Relaxed surfaces of La2HfS2N2 (I41/acd)

Miller indices refer to the conventional cell with roughly a = 5.8 Å, c = 29.5 Å. A slab's termination, or an adsorbate's site, needn't be the most stable one. Unless it was free, the lattice is the bulk crystal's, which may come from another functional.

A (001) slab (4 Hf, 8 La, 8 N and 8 S atoms), relaxed in r2SCAN:
28
Lattice="5.9728 0 0 0 5.9728 0 0 0 28.3917" pbc="T T F"
S 2.986 1.493 7.799
S 0 4.48 7.799
La 0 1.493 8.607
La 2.986 4.48 8.607
N 1.144 0.349 10.413
Hf 2.986 1.493 10.391
N 4.828 2.638 10.413
N 1.842 3.335 10.413
Hf 0 4.48 10.391
N 4.131 5.624 10.413
La 0 1.493 12.263
La 2.986 4.48 12.263
S 2.986 1.493 13.014
S 0 4.48 13.014
S 0 1.493 15.378
S 2.986 4.48 15.378
La 2.986 1.493 16.128
La 0 4.48 16.128
N 1.842 0.349 17.978
Hf 0 1.493 18.001
N 4.131 2.638 17.978
N 1.144 3.335 17.978
Hf 2.986 4.48 18.001
N 4.828 5.624 17.978
La 2.986 1.493 19.785
La 0 4.48 19.785
S 0 1.493 20.592
S 2.986 4.48 20.592

A (100) slab (16 Hf, 32 La, 32 N and 32 S atoms), relaxed in r2SCAN:
112
Lattice="5.9728 0 0 0 30.1928 0 0 0 26.9278" pbc="T T F"
N 3.503 3.771 8.098
N 2.47 11.325 8.098
N 5.456 18.868 8.098
N 0.517 26.422 8.098
S 1.469 1.242 8.939
S 1.474 6.304 8.941
S 4.499 8.793 8.941
S 4.504 13.854 8.939
S 1.518 16.338 8.939
S 1.512 21.4 8.941
S 4.46 23.889 8.941
S 4.455 28.951 8.939
La 4.508 1.928 8.989
La 4.508 5.616 8.988
La 1.465 9.481 8.988
La 1.465 13.168 8.989
La 4.452 17.024 8.989
La 4.451 20.712 8.988
La 1.522 24.577 8.988
La 1.521 28.265 8.989
Hf 1.733 3.772 9.093
Hf 4.239 11.324 9.093
Hf 1.253 18.869 9.093
Hf 4.72 26.42 9.093
N 5.678 3.774 10.131
N 0.295 11.322 10.131
N 3.281 18.871 10.131
N 2.692 26.418 10.131
N 2.657 3.772 10.862
N 3.316 11.324 10.862
N 0.329 18.869 10.862
N 5.644 26.42 10.862
S 4.481 1.173 11.972
La 1.496 1.913 11.979
Hf 4.554 3.774 11.967
La 1.493 5.634 11.978
S 4.477 6.374 11.972
S 1.496 8.722 11.972
La 4.48 9.462 11.978
Hf 1.418 11.323 11.967
La 4.477 13.183 11.979
S 1.492 13.923 11.972
S 4.479 16.269 11.972
La 1.49 17.01 11.979
Hf 4.405 18.87 11.967
La 1.493 20.731 11.978
S 4.482 21.471 11.972
S 1.491 23.818 11.972
La 4.48 24.559 11.978
Hf 1.568 26.419 11.967
La 4.482 28.28 11.979
S 1.494 29.02 11.972
N 0.353 3.773 13.138
N 5.62 11.323 13.138
N 2.634 18.87 13.138
N 3.339 26.419 13.138
N 3.339 3.773 13.79
N 2.634 11.323 13.79
N 5.62 18.87 13.79
N 0.353 26.419 13.79
La 4.482 1.913 14.949
La 1.49 13.183 14.949
La 4.477 17.01 14.949
La 1.496 28.28 14.949
S 1.494 1.173 14.956
Hf 1.568 3.774 14.961
La 4.48 5.634 14.95
S 1.491 6.374 14.956
S 4.482 8.722 14.956
La 1.493 9.462 14.95
Hf 4.405 11.323 14.961
S 4.479 13.923 14.956
S 1.492 16.269 14.956
Hf 1.418 18.87 14.961
La 4.48 20.731 14.95
S 1.496 21.471 14.956
S 4.477 23.818 14.956
La 1.493 24.559 14.95
Hf 4.554 26.419 14.961
S 4.481 29.02 14.956
N 5.644 3.772 16.065
N 0.329 11.324 16.065
N 3.316 18.869 16.065
N 2.657 26.42 16.065
N 2.692 3.774 16.797
N 3.281 11.322 16.797
N 0.295 18.871 16.797
N 5.678 26.418 16.797
Hf 4.72 3.772 17.835
Hf 1.253 11.324 17.835
Hf 4.239 18.869 17.835
Hf 1.733 26.42 17.835
La 1.521 1.928 17.939
La 1.522 5.616 17.94
La 4.451 9.481 17.94
La 4.452 13.168 17.939
La 1.465 17.024 17.939
La 1.465 20.712 17.94
La 4.508 24.577 17.94
La 4.508 28.265 17.939
S 4.455 1.242 17.989
S 4.46 6.304 17.986
S 1.512 8.793 17.986
S 1.518 13.854 17.989
S 4.504 16.338 17.989
S 4.499 21.4 17.986
S 1.474 23.889 17.986
S 1.469 28.951 17.989
N 0.517 3.771 18.83
N 5.456 11.325 18.83
N 2.47 18.868 18.83
N 3.503 26.422 18.83

A (211) slab (16 Hf, 32 La, 32 N and 32 S atoms), relaxed in r2SCAN:
112
Lattice="13.3557 0 0 4.0067 15.1554 0 0 0 26.6252" pbc="T T F"
S 5.168 6.296 7.933
La 5.568 9.473 8.209
S 5.064 1.457 8.277
Hf 5.498 3.868 8.518
N 7.693 10.981 8.608
La 12.252 1.933 8.82
La 9.222 12.891 8.89
S 16.197 14.061 8.878
N 14.015 11.57 8.991
N 14.173 3.245 9.143
S 2.655 8.896 9.085
Hf 16.029 11.573 9.186
S 9.382 6.457 9.432
N 4.785 11.077 9.443
N 7.181 3.89 9.518
La 9.254 9.47 9.455
N 10.703 11.301 9.544
La 2.747 5.948 9.582
S 9.315 1.367 9.753
Hf 9.358 3.967 9.827
La 2.636 2.056 9.911
N 4.218 4.067 10.032
N 11.395 3.639 10.092
La 13.41 13.466 10.098
S 6.697 14.105 10.12
La 13.278 9.891 10.244
Hf 6.623 11.613 10.361
S 13.382 6.633 10.621
S 6.669 8.855 10.786
Hf 13.354 4.122 10.856
La 6.757 5.896 10.898
La 6.724 2.102 11.126
N 15.864 11.712 11.181
S 10.603 14.225 11.28
S 13.36 1.374 11.434
N 8.507 11.619 11.426
La 4.028 13.62 11.581
Hf 10.697 11.669 11.663
N 9.096 4.161 11.783
La 4.018 9.86 11.78
N 12.831 11.773 11.846
N 1.898 4.14 11.912
S 4.01 6.768 12.04
S 10.693 9.072 11.992
La 10.75 6.071 12.114
Hf 4.031 4.166 12.31
N 5.61 11.719 12.269
S 4.007 1.573 12.496
La 10.759 2.369 12.452
N 6.167 4.138 12.506
N 12.326 4.25 12.837
La 8.024 13.595 12.839
S 14.66 14.42 12.795
Hf 14.666 11.82 12.949
S 14.648 9.252 13.117
La 8.038 10.006 13.229
La 14.666 6.091 13.396
S 8.057 6.845 13.508
Hf 8.039 4.277 13.676
S 8.045 1.677 13.83
La 1.325 2.502 13.786
N 10.379 11.847 13.789
N 3.182 11.958 14.119
S 5.342 14.524 14.129
La 11.945 13.728 14.173
Hf 5.318 11.931 14.315
N 3.739 4.378 14.356
La 11.955 10.026 14.511
S 12.012 7.025 14.633
S 5.339 9.329 14.586
N 7.451 11.956 14.713
N 9.874 4.324 14.779
La 5.331 6.237 14.845
N 13.608 11.936 14.842
La 5.321 2.477 15.044
Hf 12.008 4.428 14.962
N 14.197 4.478 15.199
S 9.344 14.723 15.191
S 12.102 1.872 15.345
N 6.841 4.385 15.444
La 15.98 13.995 15.499
La 15.948 10.201 15.727
S 2.68 7.242 15.839
Hf 9.351 11.975 15.769
S 9.323 9.464 16.005
Hf 2.726 4.484 16.264
La 9.427 6.206 16.382
S 2.652 1.992 16.505
La 9.294 2.631 16.527
N 11.31 12.458 16.533
N 5.131 12.03 16.593
La 6.713 14.041 16.714
Hf 13.347 12.13 16.798
S 13.39 14.73 16.872
La 6.602 10.149 17.044
N 12.002 4.796 17.081
N 15.524 12.207 17.107
N 4.564 5.02 17.183
La 13.451 6.627 17.17
S 13.322 9.64 17.193
Hf 6.675 4.524 17.439
S 6.693 7.201 17.541
N 8.532 12.852 17.482
N 8.69 4.527 17.634
S 6.508 2.036 17.747
La 13.483 3.206 17.736
La 10.452 14.164 17.805
N 1.656 5.116 18.018
Hf 3.851 12.229 18.107
S 4.285 14.64 18.348
La 3.781 6.624 18.416
S 4.181 9.801 18.693

A (101) slab (8 Hf, 16 La, 16 N and 16 S atoms), relaxed in r2SCAN:
56
Lattice="5.9728 0 0 -2.9864 15.389 0 0 0 28.178" pbc="T T F"
N 3.455 12.017 8.059
S 1.414 9.349 8.365
La -1.509 10.088 8.534
Hf 1.679 11.757 9.037
La -1.514 13.629 9.336
S 1.421 14.272 9.431
N 3.462 3.888 9.618
S 1.422 1.266 9.918
N -0.356 11.583 10.04
La 4.466 1.901 10.131
Hf 1.696 3.698 10.601
N 2.612 11.353 10.753
La 4.479 5.49 10.861
S 1.443 6.188 10.991
S -1.532 8.589 11.238
La 1.457 9.257 11.418
N -0.328 3.47 11.617
Hf -1.466 11.136 11.836
La 1.447 12.933 12.234
N 2.625 3.336 12.33
S -1.541 13.676 12.396
S 4.426 0.577 12.9
La 1.441 1.296 13.032
N 0.313 10.851 12.964
Hf 4.516 3.129 13.425
N 3.307 10.773 13.619
La 1.479 4.933 13.811
S 4.462 5.673 13.919
S 1.475 7.978 14.259
La -1.508 8.718 14.367
N 0.32 2.878 14.56
Hf 1.53 10.521 14.753
La -1.545 12.354 15.146
N 3.299 2.799 15.215
S 1.439 13.074 15.278
N -0.362 10.314 15.848
S -1.541 15.363 15.782
La 4.434 0.718 15.944
Hf 1.52 2.515 16.342
N 2.659 10.18 16.561
La 4.443 4.393 16.76
S 1.454 5.061 16.94
S 4.429 7.463 17.187
La 1.493 8.161 17.317
N -0.374 2.297 17.425
Hf -1.291 9.952 17.577
La 1.479 11.749 18.047
N 2.631 2.068 18.138
S -1.564 12.385 18.26
N 0.476 9.762 18.56
S 1.421 14.767 18.747
La 1.472 0.022 18.842
Hf 4.665 1.894 19.141
La 1.477 3.562 19.644
S 4.4 4.301 19.813
N 0.468 1.633 20.119

A (102) slab (16 Hf, 32 La, 32 N and 32 S atoms), relaxed in r2SCAN:
112
Lattice="5.9728 0 0 0 32.47 0 0 0 26.1362" pbc="T T F"
S 1.474 1.263 7.938
S 1.459 9.382 7.937
S 1.513 17.498 7.938
S 1.528 25.617 7.937
N 3.511 3.929 8.107
N 3.5 12.048 8.107
N 5.448 20.164 8.107
N 5.459 28.283 8.107
La 4.522 1.946 8.241
La 4.51 10.065 8.243
La 4.437 18.181 8.241
La 4.45 26.3 8.243
Hf 1.734 3.512 9.03
Hf 1.724 11.631 9.031
Hf 1.252 19.747 9.03
Hf 1.263 27.866 9.031
La 4.517 5.261 9.655
La 4.507 13.38 9.655
La 4.442 21.496 9.655
La 4.453 29.615 9.655
S 1.478 5.894 9.9
S 1.47 14.013 9.9
S 1.508 22.129 9.9
S 1.517 30.248 9.9
N 5.672 3.143 9.984
N 5.664 11.264 9.985
N 3.287 19.378 9.984
N 3.295 27.499 9.985
S 4.476 0.038 10.656
N 2.669 2.83 10.653
S 4.469 8.156 10.655
N 2.661 10.947 10.653
S 4.483 16.274 10.656
N 0.318 19.065 10.653
S 4.491 24.391 10.655
N 0.325 27.182 10.653
La 1.489 0.656 10.923
La 1.484 8.773 10.923
La 1.498 16.891 10.923
La 1.502 25.008 10.923
Hf 4.553 2.429 11.701
Hf 4.546 10.547 11.702
Hf 4.406 18.664 11.701
Hf 4.413 26.782 11.702
La 1.516 4.114 12.4
La 1.506 12.233 12.399
La 1.47 20.349 12.4
La 1.481 28.468 12.399
N 0.363 1.945 12.744
S 4.502 4.83 12.672
N 0.36 10.061 12.745
S 4.486 12.947 12.673
N 2.623 18.18 12.744
S 4.458 21.065 12.672
N 2.626 26.297 12.745
S 4.473 29.182 12.673
N 3.347 1.779 13.391
N 3.349 9.895 13.392
N 5.613 18.014 13.391
N 5.61 26.13 13.392
S 1.515 7.01 13.464
S 1.487 15.128 13.464
S 1.471 23.245 13.464
S 1.5 31.363 13.464
La 4.502 7.726 13.736
La 4.467 15.843 13.737
La 4.457 23.961 13.736
La 4.492 32.078 13.737
Hf 1.56 1.294 14.434
Hf 1.566 9.411 14.435
Hf 1.427 17.529 14.434
Hf 1.42 25.646 14.435
La 4.471 3.067 15.213
La 4.475 11.184 15.213
La 4.488 19.302 15.213
La 4.484 27.419 15.213
N 5.648 0.893 15.483
S 1.482 3.684 15.481
N 5.655 9.01 15.483
S 1.49 11.802 15.48
N 3.311 17.128 15.483
S 1.504 19.919 15.481
N 3.304 25.245 15.483
S 1.496 28.037 15.48
N 2.678 0.576 16.151
S 4.465 5.946 16.236
N 2.686 8.697 16.152
S 4.503 14.062 16.237
N 0.309 16.811 16.151
S 4.495 22.181 16.236
N 0.3 24.932 16.152
S 4.456 30.297 16.237
La 1.53 6.579 16.481
La 1.466 14.695 16.481
La 1.456 22.814 16.481
La 1.52 30.93 16.481
Hf 4.71 0.21 17.105
Hf 4.721 8.328 17.106
Hf 4.249 16.445 17.105
Hf 4.238 24.563 17.106
La 1.523 1.775 17.893
La 1.536 9.894 17.895
La 1.463 18.01 17.893
La 1.451 26.129 17.895
N 0.525 7.911 18.029
N 2.472 16.028 18.029
N 2.462 24.146 18.029
N 0.514 32.263 18.029
S 4.445 2.458 18.199
S 4.46 10.578 18.199
S 4.514 18.693 18.199
S 4.499 26.813 18.199

A (213) slab (16 Hf, 32 La, 32 N and 32 S atoms), relaxed in r2SCAN:
112
Lattice="13.3557 0 0 -1.3356 15.6191 0 0 0 26.9632" pbc="T T F"
S 10.632 14.478 7.98
La 0.246 9.951 8.192
La 3.816 13.341 8.246
N 2.338 11.459 8.306
S -0.175 6.805 8.501
N 8.636 11.949 8.632
Hf 10.667 12.148 8.77
N -0.576 11.758 9.084
S 10.703 9.499 9.241
N 5.357 12.003 9.166
S 1.366 14.853 9.192
La 7.998 13.971 9.263
La 3.907 10.157 9.449
Hf 0.177 4.563 9.556
S 13.111 2.163 9.835
Hf 1.235 12.494 9.912
S 4.058 7.259 9.981
La 6.935 2.835 10.116
La 10.77 6.75 10.232
S 5.328 15.278 10.226
N 8.882 4.136 10.261
La 7.962 10.602 10.255
N 1.864 4.777 10.518
La 11.985 14.799 10.499
N 10.517 12.742 10.688
Hf 4.024 4.889 10.819
S 1.324 9.844 10.851
N 3.165 12.71 10.916
N 12.28 5.036 11.027
N 6.086 4.679 11.112
S 4.028 2.352 11.201
S 8.058 7.638 11.19
Hf 5.339 12.773 11.17
La 10.661 3.083 11.288
N 7.479 12.833 11.358
La 1.402 6.988 11.518
La 12.022 11.017 11.629
S 10.605 0.059 11.707
N 0.237 12.917 11.734
Hf 8.043 5.22 11.856
La 2.688 14.971 11.918
S 5.317 10.286 12.006
La 1.426 3.34 12.441
Hf 9.34 13.161 12.392
S 12.024 8.022 12.507
N 3.763 5.398 12.719
La 5.4 7.334 12.708
S 8.026 2.598 12.785
N 9.947 5.377 12.879
S 1.271 0.4 13.013
La 2.654 11.466 12.988
S 9.313 10.663 13.079
N 5.013 13.386 13.199
Hf 12.081 5.516 13.291
La 6.597 15.285 13.297
N 0.86 5.56 13.405
N 11.16 13.486 13.558
La 5.423 3.76 13.667
Hf -0.061 13.529 13.672
N 7.007 5.659 13.764
S 2.707 8.382 13.884
S 12.085 3.026 13.95
La 9.366 7.579 13.975
N 2.073 13.668 14.084
S 5.329 0.828 14.178
N 8.257 13.647 14.245
La 6.62 11.711 14.255
La 11.93 0.086 14.522
S -0.004 11.023 14.456
Hf 2.68 5.884 14.571
La 9.332 4.074 15.046
S 6.703 8.759 14.957
Hf 3.977 13.825 15.107
N 11.783 6.128 15.229
S 2.751 3.367 15.256
La -0.002 8.028 15.334
La 10.618 12.057 15.446
N 4.541 6.213 15.605
La 2.694 0.343 15.676
S 9.328 1.074 15.762
Hf 6.681 6.272 15.793
S 3.962 11.407 15.773
N -0.26 14.009 15.936
N 5.934 14.366 15.851
N 8.856 6.335 16.048
S 10.697 9.201 16.113
Hf 7.996 14.156 16.144
N 1.503 6.303 16.275
N 10.156 14.269 16.445
La 0.035 4.246 16.464
S 6.692 3.767 16.737
La 4.058 8.443 16.708
La 1.25 12.295 16.732
N 3.139 14.91 16.702
La 6.421 0.591 16.847
S 7.962 11.787 16.983
S 0.244 1.263 17.128
Hf 10.785 6.551 17.052
Hf 11.843 14.482 17.407
La 8.114 8.888 17.514
La 4.022 5.074 17.7
S 1.317 9.546 17.722
S 10.654 4.192 17.771
N 6.663 7.042 17.797
N 12.596 7.287 17.879
Hf 1.353 6.898 18.193
N 3.384 7.096 18.332
S 12.195 12.24 18.462
La 8.204 5.705 18.717
N 9.682 7.586 18.657
La 11.775 9.094 18.771
S 1.388 4.567 18.983

A (112) slab (12 Hf, 24 La, 24 N and 24 S atoms), relaxed in r2SCAN with the first 32 atoms held:
84
Lattice="8.4469 0 0 0 15.676 0 0 0 27.8418" pbc="T T F"
La 1.056 7.717 11.887
La 5.279 7.717 11.887
La 3.168 15.555 11.887
La 7.391 15.555 11.887
N 1.521 1.643 12.381
N 4.814 1.643 12.381
N 3.633 9.481 12.381
N 6.926 9.481 12.381
La 3.168 3.408 12.875
La 7.391 3.408 12.875
La 1.056 11.246 12.875
La 5.279 11.246 12.875
S 3.168 6.407 13.714
S 7.391 6.407 13.714
S 1.056 14.245 13.714
S 5.279 14.245 13.714
N 7.391 1.2 13.967
N 1.056 9.038 13.967
Hf 1.056 1.074 14.415
Hf 5.279 1.074 14.415
Hf 3.168 8.912 14.415
Hf 7.391 8.912 14.415
N 3.168 0.949 14.863
N 5.279 8.787 14.863
S 1.056 3.58 15.116
S 5.279 3.58 15.116
S 3.168 11.418 15.116
S 7.391 11.418 15.116
La 1.056 6.579 15.955
La 5.279 6.579 15.955
La 3.168 14.417 15.955
La 7.391 14.417 15.955
La 7.356 1.557 8.004
La 1.09 9.395 8.004
N 0.469 3.096 8.441
N 7.977 10.934 8.441
N 5.658 3.222 8.486
N 2.789 11.06 8.486
La 3.445 4.341 8.885
La 5.002 12.179 8.885
La 7.405 4.724 9.218
La 1.042 12.562 9.218
S 3.1 7.584 9.535
S 7.479 7.672 9.502
S 5.347 15.422 9.535
S 0.968 15.51 9.502
N 3.182 2.601 10.143
N 5.264 10.439 10.143
Hf 1.124 2.27 10.319
Hf 7.323 10.109 10.319
Hf 5.254 2.156 10.368
Hf 3.193 9.994 10.368
N 7.375 2.179 10.716
N 1.072 10.017 10.716
S 1.061 4.779 11.211
S 5.269 4.805 11.214
S 3.178 12.643 11.214
S 7.386 12.618 11.211
N 0.589 0.498 16.469
N 5.738 0.491 16.456
N 2.709 8.329 16.456
N 7.858 8.336 16.469
La 3.195 2.346 17.023
La 7.352 2.421 16.999
La 5.251 10.184 17.023
La 1.095 10.259 16.999
S 3.19 5.283 17.785
S 7.366 5.302 17.782
S 1.081 13.14 17.782
S 5.256 13.121 17.785
N 3.158 0.046 17.994
N 5.289 7.884 17.994
Hf 1.046 0.02 18.331
Hf 5.285 0.046 18.348
Hf 3.162 7.884 18.348
Hf 7.401 7.858 18.331
N 1.046 7.341 18.859
N 7.401 15.179 18.859
S 1.001 2.396 19.122
S 5.337 2.368 19.069
S 3.11 10.206 19.069
S 7.445 10.234 19.122
La 1.068 5.252 19.548
La 7.379 13.09 19.548
